Relaxed structures from a DFT study of Mn on Ga's site at the Ga core of the 30° Shockley partial in GaAs (F-43m)

They can include metastable forms and reference structures, such as a clean host or a free molecule. Learned potentials proposed many of the starting structures, and made any amorphous part.

The defect in the dipole's cell (As288Ga287Mn, charge -1, net moment 5 μB), relaxed in r2SCAN:
576
Lattice="21.4436 -19.6645 0.9696 20.3312 19.6645 -0.8532 0 0 16.0337" pbc="T T T"
As 12.494 9.415 -0.369
Ga 28.723 10.222 -0.285
As 17.197 6.132 -0.185
As 24.153 6.119 -0.152
Ga 19.518 6.941 -0.151
Ga 26.46 6.932 -0.204
As 19.49 9.393 -0.164
As 26.427 9.385 -0.208
Ga 14.834 10.218 -0.231
Ga 21.806 10.206 -0.156
As 14.859 12.671 -0.208
Ga 17.263 3.682 -0.12
Ga 24.222 3.666 -0.098
As 21.806 12.66 -0.121
Ga 17.188 13.489 -0.128
Ga 24.115 13.476 -0.148
As 24.138 15.931 -0.074
Ga 22.028 0.397 0.044
As 17.273 15.943 -0.032
Ga 19.593 16.775 -0.008
As 12.97 -0.455 0.142
Ga 15.215 0.416 0.052
Ga 26.853 -2.861 0.234
Ga 12.986 -2.917 0.288
As 31.657 -3.575 0.366
Ga 10.729 -6.305 0.472
Ga 31.632 -6.052 0.477
As 10.757 -3.896 0.478
As 8.392 -7.008 0.598
Ga 6.099 -2.901 0.721
Ga 34.039 -2.818 0.849
As 6.141 -0.426 0.861
Ga 3.902 0.443 0.969
As 41.228 -0.425 1.106
Ga 38.935 0.408 1.163
As 4.219 2.886 1.206
As 34.178 -0.366 1.284
Ga 6.579 3.69 1.267
As 6.636 6.147 1.368
Ga 34.489 3.757 1.521
As 34.523 6.198 1.546
Ga 8.982 6.936 1.553
Ga 11.331 10.263 1.611
As 11.427 2.811 1.682
As 32.193 2.992 1.68
As 13.689 6.133 1.717
Ga 29.909 6.995 1.677
As 29.89 9.436 1.698
As 9.583 -0.62 1.766
Ga 13.743 3.678 1.796
Ga 27.684 3.671 1.849
As 27.624 6.13 1.792
Ga 16.02 6.944 1.805
As 16.004 9.396 1.785
As 22.963 9.386 1.843
Ga 18.329 10.212 1.84
Ga 25.273 10.199 1.806
As 25.264 12.651 1.836
As 18.435 2.855 1.908
As 25.384 2.852 1.911
Ga 20.748 3.669 1.919
As 20.682 6.121 1.861
Ga 22.995 6.933 1.853
As 18.343 12.666 1.877
Ga 20.661 13.485 1.896
As 23.22 -0.421 2.047
As 30.049 -0.41 1.955
Ga 25.524 0.399 2.008
As 20.72 15.94 1.985
Ga 23.031 16.773 1.964
As 16.277 -0.415 2.113
Ga 11.766 0.398 2.075
Ga 18.577 0.407 2.067
As 18.732 -16.789 2.216
Ga 21.04 -15.959 2.18
As 21.039 -3.686 2.189
Ga 16.406 -2.868 2.216
Ga 23.352 -2.873 2.19
As 21.106 -13.503 2.254
Ga 16.497 -12.669 2.317
Ga 23.425 -12.684 2.262
As 16.5 -10.218 2.338
As 23.449 -10.227 2.289
Ga 18.809 -9.405 2.293
Ga 25.774 -9.412 2.329
As 18.787 -6.953 2.274
As 25.768 -6.956 2.302
Ga 21.099 -6.139 2.256
As 14.114 -3.704 2.308
As 28.056 -3.677 2.276
Ga 30.387 -2.826 2.298
Ga 14.154 -6.158 2.354
Ga 28.097 -6.132 2.369
Ga 9.556 -3.009 2.409
Ga 32.184 0.645 2.376
As 30.45 -10.253 2.478
Ga 11.875 -9.441 2.471
As 11.86 -6.997 2.498
As 32.796 -6.928 2.524
Ga 7.234 -6.202 2.617
As 7.252 -3.757 2.671
Ga 7.494 0.416 2.748
Ga 35.142 -6.146 2.752
As 35.195 -3.69 2.854
Ga 37.551 -2.894 2.943
As 2.835 -0.425 2.979
Ga 0.548 0.418 3.042
As 37.793 -0.437 3.154
Ga 35.505 0.358 3.253
As 7.795 2.829 3.26
As 35.617 2.853 3.47
Ga 10.169 3.591 3.607
As 10.164 6.075 3.591
Ga 33.377 6.991 3.569
As 12.495 9.408 3.645
Ga 31.086 3.841 3.693
As 31.049 6.259 3.684
Ga 12.494 6.935 3.696
Ga 28.736 10.222 3.722
As 14.927 2.855 3.844
As 28.843 2.856 3.843
As 17.193 6.119 3.824
Ga 26.467 6.943 3.802
As 19.493 9.39 3.845
As 26.433 9.396 3.799
Ga 14.83 10.22 3.774
As 14.849 12.679 3.802
As 21.919 2.852 3.933
Ga 17.256 3.668 3.893
Ga 24.223 3.667 3.909
As 24.161 6.122 3.855
Ga 19.515 6.936 3.859
Ga 21.81 10.207 3.852
As 21.821 12.663 3.886
Ga 17.18 13.487 3.883
Ga 24.132 13.485 3.859
As 24.188 15.945 3.933
Ga 22.062 0.401 4.041
Ga 28.919 0.373 3.98
As 17.238 15.942 3.981
Ga 19.563 16.771 4
As 19.766 -0.418 4.062
As 26.629 -0.425 4.056
Ga 15.057 0.411 4.086
As 22.184 -16.784 4.178
Ga 17.577 -15.967 4.237
Ga 24.511 -15.952 4.187
As 17.573 -3.69 4.216
As 24.53 -3.693 4.215
Ga 19.873 -2.87 4.182
Ga 26.853 -2.87 4.246
As 12.732 -0.435 4.199
As 17.638 -13.506 4.304
As 24.583 -13.497 4.27
Ga 19.947 -12.685 4.266
Ga 26.915 -12.683 4.331
As 19.963 -10.228 4.293
As 26.951 -10.222 4.348
Ga 22.28 -9.412 4.289
As 15.325 -6.964 4.343
As 22.264 -6.957 4.269
Ga 17.628 -6.142 4.28
Ga 24.586 -6.145 4.29
Ga 12.939 -2.884 4.301
As 13.047 -10.238 4.443
Ga 15.347 -9.413 4.355
As 29.3 -6.931 4.402
As 31.66 -3.583 4.389
Ga 29.286 -9.402 4.456
Ga 10.669 -6.141 4.49
Ga 31.635 -6.064 4.492
As 10.636 -3.661 4.502
As 8.383 -6.993 4.606
Ga 6.173 -2.902 4.724
As 6.417 -0.438 4.819
Ga 34.045 -2.85 4.856
Ga 4.089 0.416 4.941
Ga 32.257 0.643 4.862
As 41.152 -0.427 5.134
Ga 38.86 0.408 5.212
As 4.248 2.873 5.205
As 34.379 -0.435 5.288
Ga 6.595 3.679 5.261
As 6.646 6.139 5.364
Ga 34.511 3.746 5.494
As 32.227 2.97 5.643
As 34.532 6.19 5.55
Ga 8.987 6.934 5.556
Ga 11.33 10.26 5.621
As 11.384 2.786 5.713
As 13.677 6.113 5.732
Ga 29.904 7 5.714
As 29.889 9.439 5.718
Ga 13.723 3.652 5.814
Ga 27.675 3.676 5.831
As 27.618 6.134 5.801
Ga 16.012 6.931 5.81
As 16.002 9.385 5.784
Ga 18.327 10.205 5.845
Ga 25.27 10.194 5.816
As 18.44 2.855 5.916
As 25.377 2.852 5.92
Ga 20.752 3.669 5.927
As 20.684 6.121 5.869
Ga 22.996 6.932 5.859
As 22.962 9.384 5.852
As 25.258 12.645 5.852
As 18.346 12.66 5.879
Ga 20.664 13.483 5.897
As 30.242 -0.357 5.951
Ga 18.594 0.407 6.04
Ga 25.486 0.398 6.047
As 20.724 15.94 5.976
Ga 23.035 16.779 5.953
As 16.302 -0.42 6.06
As 23.193 -0.425 6.073
As 18.714 -16.791 6.228
Ga 21.028 -15.959 6.192
As 21.032 -3.689 6.2
Ga 16.408 -2.872 6.21
Ga 23.343 -2.876 6.195
As 21.099 -13.502 6.264
Ga 16.501 -12.67 6.323
Ga 23.418 -12.678 6.272
As 23.448 -10.222 6.297
Ga 18.808 -9.407 6.303
Ga 25.776 -9.406 6.34
As 18.784 -6.954 6.287
As 25.774 -6.949 6.31
Ga 14.159 -6.162 6.348
Ga 21.095 -6.142 6.266
As 14.117 -3.709 6.286
As 28.074 -3.66 6.281
Ga 30.409 -2.793 6.319
Ga 11.625 0.386 6.272
As 16.501 -10.219 6.351
Ga 11.874 -9.443 6.446
As 11.863 -7.002 6.439
Ga 28.105 -6.121 6.379
As 30.451 -10.257 6.486
As 32.79 -6.932 6.541
Ga 7.227 -6.214 6.636
Ga 9.524 -3.007 6.628
As 7.227 -3.773 6.718
Ga 35.134 -6.15 6.774
As 35.172 -3.694 6.873
As 2.87 -0.418 6.917
Ga 7.35 0.436 6.949
Ga 37.523 -2.886 6.966
Ga 0.576 0.417 6.998
As 37.702 -0.424 7.211
As 9.516 -0.614 7.257
As 7.757 2.855 7.288
Ga 35.401 0.431 7.36
As 35.597 2.894 7.491
Ga 10.147 3.607 7.63
As 10.154 6.083 7.603
Ga 33.37 6.992 7.572
Ga 31.09 3.718 7.684
As 31.069 6.175 7.682
Ga 12.488 6.937 7.705
As 12.494 9.406 7.653
Ga 28.723 10.222 7.733
As 28.815 2.877 7.842
As 17.197 6.132 7.833
Ga 26.459 6.932 7.813
As 26.427 9.385 7.81
Ga 14.834 10.206 7.775
As 14.863 12.655 7.798
Ga 29.009 0.429 7.925
As 21.915 2.849 7.945
As 14.948 2.854 7.851
Ga 17.263 3.682 7.899
Ga 24.221 3.666 7.92
As 24.153 6.119 7.866
Ga 19.518 6.941 7.867
As 19.49 9.393 7.855
Ga 21.806 10.206 7.861
As 21.806 12.66 7.897
Ga 17.187 13.487 7.883
Ga 24.114 13.476 7.869
As 24.139 15.931 7.945
As 26.7 -0.414 8.032
As 17.259 15.94 7.974
Ga 19.582 16.772 7.998
As 19.724 -0.417 8.081
Ga 15.215 0.416 8.069
Ga 22.027 0.396 8.061
As 22.19 -16.786 8.177
Ga 24.517 -15.957 8.185
As 17.558 -3.686 8.227
As 24.523 -3.689 8.214
Ga 19.863 -2.869 8.192
Ga 26.84 -2.865 8.237
As 12.969 -0.455 8.159
Ga 17.574 -15.966 8.255
As 17.635 -13.506 8.315
As 24.585 -13.502 8.269
Ga 19.944 -12.686 8.278
Ga 26.919 -12.695 8.333
As 19.964 -10.229 8.302
Ga 22.28 -9.412 8.298
As 22.265 -6.957 8.276
Ga 17.616 -6.14 8.29
Ga 24.586 -6.143 8.295
Ga 12.987 -2.916 8.306
As 13.026 -10.221 8.45
As 26.949 -10.232 8.355
Ga 15.335 -9.413 8.363
As 15.31 -6.96 8.354
As 29.293 -6.937 8.412
As 31.64 -3.584 8.41
Ga 29.283 -9.408 8.464
Ga 10.729 -6.304 8.489
Ga 31.626 -6.063 8.509
As 10.758 -3.895 8.496
As 8.392 -7.008 8.615
Ga 6.1 -2.901 8.74
Ga 34.023 -2.836 8.896
As 6.141 -0.426 8.878
Ga 3.901 0.441 8.986
As 41.219 -0.427 9.121
Ga 38.922 0.401 9.194
As 4.218 2.884 9.223
As 34.181 -0.386 9.329
Ga 6.578 3.688 9.284
As 6.635 6.144 9.385
Ga 34.486 3.742 9.532
As 34.522 6.187 9.557
Ga 8.98 6.933 9.57
Ga 11.327 10.266 9.629
As 11.427 2.811 9.699
As 32.191 2.976 9.698
As 13.689 6.133 9.737
Ga 29.909 6.994 9.691
As 29.891 9.434 9.713
As 9.583 -0.62 9.783
Ga 13.743 3.679 9.814
As 27.623 6.131 9.808
Ga 16.019 6.949 9.822
As 16 9.402 9.802
Ga 25.271 10.199 9.823
As 18.434 2.856 9.927
As 25.384 2.851 9.927
Ga 20.748 3.669 9.937
Ga 27.683 3.672 9.868
As 20.681 6.122 9.879
Ga 22.995 6.934 9.871
As 22.962 9.387 9.861
Ga 18.325 10.216 9.856
As 18.337 12.671 9.895
As 25.263 12.652 9.854
Ga 20.656 13.487 9.912
As 30.048 -0.425 9.978
Ga 25.524 0.396 10.027
As 20.71 15.942 9.997
Ga 23.023 16.773 9.978
As 16.277 -0.415 10.13
As 23.22 -0.422 10.063
Ga 11.766 0.399 10.093
Ga 18.577 0.408 10.085
As 18.726 -16.795 10.233
Ga 21.035 -15.963 10.197
As 21.037 -3.688 10.204
Ga 16.408 -2.867 10.233
Ga 23.35 -2.874 10.204
As 21.102 -13.507 10.271
Ga 16.494 -12.673 10.333
Ga 23.42 -12.689 10.279
As 23.443 -10.233 10.305
Ga 18.807 -9.408 10.309
Ga 25.767 -9.419 10.346
As 18.785 -6.954 10.29
As 25.755 -6.965 10.316
Ga 21.098 -6.14 10.272
As 14.115 -3.703 10.325
As 28.009 -3.689 10.275
Ga 30.326 -2.856 10.331
As 16.499 -10.221 10.354
Ga 14.154 -6.158 10.37
Ga 28.08 -6.142 10.386
Ga 9.556 -3.009 10.427
Ga 32.184 0.629 10.418
As 30.448 -10.259 10.497
Ga 11.875 -9.441 10.486
As 11.861 -6.997 10.515
As 32.796 -6.931 10.547
Ga 7.233 -6.201 10.634
Ga 35.151 -6.14 10.748
As 7.252 -3.756 10.689
Ga 7.494 0.416 10.765
As 35.181 -3.717 10.862
Ga 37.513 -2.913 10.949
As 2.832 -0.426 10.995
Ga 0.544 0.415 11.058
As 37.782 -0.451 11.176
Ga 35.501 0.364 11.319
As 7.795 2.83 11.277
As 35.62 2.864 11.483
Ga 10.169 3.592 11.624
As 10.164 6.076 11.609
Ga 33.378 6.989 11.582
Ga 31.086 3.842 11.706
As 31.05 6.26 11.697
Ga 12.493 6.941 11.714
As 12.495 9.413 11.661
Ga 28.737 10.222 11.738
As 17.191 6.125 11.842
Ga 26.468 6.944 11.818
As 26.433 9.397 11.816
Ga 14.827 10.236 11.793
As 14.84 12.693 11.821
As 14.927 2.855 11.862
As 28.843 2.857 11.859
Ga 17.255 3.672 11.911
Ga 24.224 3.667 11.926
As 24.161 6.122 11.872
Ga 19.513 6.939 11.876
As 19.49 9.393 11.862
Ga 21.807 10.209 11.869
As 21.816 12.666 11.903
Ga 17.171 13.497 11.901
Ga 24.129 13.486 11.876
As 24.183 15.945 11.949
Ga 28.926 0.373 12
As 21.92 2.851 11.951
As 17.225 15.95 11.997
Ga 19.55 16.77 12.014
As 19.767 -0.419 12.079
As 26.633 -0.426 12.073
Ga 15.057 0.412 12.104
Ga 22.063 0.4 12.058
As 22.18 -16.787 12.194
Ga 24.507 -15.956 12.204
As 17.575 -3.69 12.234
As 24.521 -3.694 12.232
Ga 19.877 -2.87 12.2
As 12.733 -0.434 12.216
Ga 17.576 -15.962 12.255
As 17.639 -13.502 12.321
As 24.578 -13.503 12.286
Ga 19.947 -12.684 12.284
Ga 26.909 -12.69 12.348
As 19.962 -10.227 12.31
Ga 22.278 -9.412 12.306
As 22.261 -6.958 12.286
Ga 17.629 -6.142 12.296
Ga 24.582 -6.147 12.308
As 31.588 -3.604 12.346
Ga 12.94 -2.883 12.317
Ga 26.841 -2.874 12.263
As 26.94 -10.233 12.365
Ga 15.347 -9.412 12.37
As 15.326 -6.963 12.359
As 29.277 -6.954 12.415
As 13.048 -10.239 12.457
Ga 29.272 -9.416 12.472
Ga 10.67 -6.141 12.506
Ga 31.593 -6.055 12.493
As 10.637 -3.661 12.519
As 8.384 -6.993 12.623
Ga 6.169 -2.902 12.741
As 6.417 -0.438 12.836
Mn 33.962 -2.834 12.877
Ga 32.295 0.653 12.904
Ga 4.089 0.416 12.957
As 41.153 -0.428 13.152
Ga 38.858 0.401 13.23
As 4.248 2.873 13.221
Ga 6.595 3.68 13.278
As 34.402 -0.41 13.357
As 6.647 6.14 13.381
Ga 34.513 3.753 13.509
As 34.533 6.197 13.566
Ga 8.988 6.938 13.572
Ga 11.33 10.282 13.632
As 11.385 2.788 13.73
As 32.225 2.987 13.66
As 13.677 6.117 13.748
Ga 29.905 7.001 13.729
As 29.889 9.44 13.733
Ga 13.723 3.655 13.831
Ga 27.676 3.677 13.846
As 27.619 6.135 13.817
Ga 16.01 6.94 13.829
As 15.997 9.396 13.805
Ga 25.27 10.195 13.832
As 18.44 2.856 13.932
As 25.378 2.851 13.936
Ga 20.752 3.669 13.943
As 20.684 6.121 13.885
Ga 22.996 6.932 13.875
As 22.961 9.385 13.868
Ga 18.324 10.211 13.863
As 25.258 12.645 13.868
As 18.342 12.665 13.896
Ga 20.66 13.486 13.916
As 30.255 -0.357 13.962
As 20.717 15.943 13.993
Ga 23.03 16.779 13.969
As 16.303 -0.421 14.076
As 23.195 -0.425 14.091
Ga 18.595 0.407 14.057
Ga 25.489 0.396 14.063
As 18.713 -16.792 14.244
Ga 21.025 -15.96 14.208
As 21.035 -3.688 14.22
Ga 16.409 -2.873 14.226
Ga 23.347 -2.875 14.218
As 21.099 -13.502 14.281
Ga 16.501 -12.665 14.34
Ga 23.417 -12.679 14.289
As 23.446 -10.223 14.314
Ga 18.809 -9.404 14.32
As 18.785 -6.952 14.305
As 25.769 -6.951 14.328
Ga 21.097 -6.141 14.285
As 14.118 -3.709 14.302
As 28.056 -3.661 14.304
Ga 30.392 -2.805 14.286
Ga 11.625 0.387 14.289
As 16.502 -10.215 14.368
Ga 25.772 -9.408 14.357
Ga 14.16 -6.162 14.364
Ga 28.099 -6.122 14.392
As 30.453 -10.253 14.501
Ga 11.875 -9.444 14.461
As 11.864 -7.002 14.455
As 32.794 -6.909 14.541
Ga 9.523 -3.007 14.644
Ga 7.227 -6.214 14.652
As 7.226 -3.774 14.734
Ga 35.141 -6.102 14.8
As 35.205 -3.662 14.899
As 2.872 -0.418 14.934
Ga 37.524 -2.886 15.004
Ga 0.58 0.418 15.013
Ga 7.351 0.436 14.966
As 37.702 -0.415 15.235
As 9.516 -0.614 15.273
As 7.758 2.855 15.305
Ga 35.413 0.494 15.357
As 35.608 2.937 15.518
Ga 10.147 3.609 15.646
As 10.155 6.086 15.62
Ga 33.371 6.995 15.589
Ga 31.088 3.73 15.697
As 31.069 6.183 15.7
Ga 12.488 6.944 15.72
Ga 29.012 0.428 15.923
As 14.949 2.854 15.867
As 28.818 2.877 15.857
As 21.915 2.849 15.961
As 19.725 -0.417 16.097
As 26.703 -0.412 16.05
As 22.191 -16.785 16.192
Ga 24.518 -15.955 16.201
As 17.558 -3.685 16.245
As 24.533 -3.686 16.241
Ga 19.864 -2.868 16.21
Ga 17.587 -15.949 16.271
As 17.641 -13.493 16.332
As 24.587 -13.5 16.286
Ga 19.95 -12.679 16.295
Ga 26.921 -12.692 16.349
As 19.968 -10.223 16.32
Ga 22.283 -9.408 16.316
As 22.269 -6.954 16.295
Ga 17.617 -6.139 16.307
Ga 24.59 -6.14 16.315
As 26.952 -10.229 16.371
Ga 15.335 -9.411 16.38
As 15.31 -6.958 16.371
As 29.298 -6.931 16.425
As 13.026 -10.218 16.467
Ga 29.285 -9.403 16.477
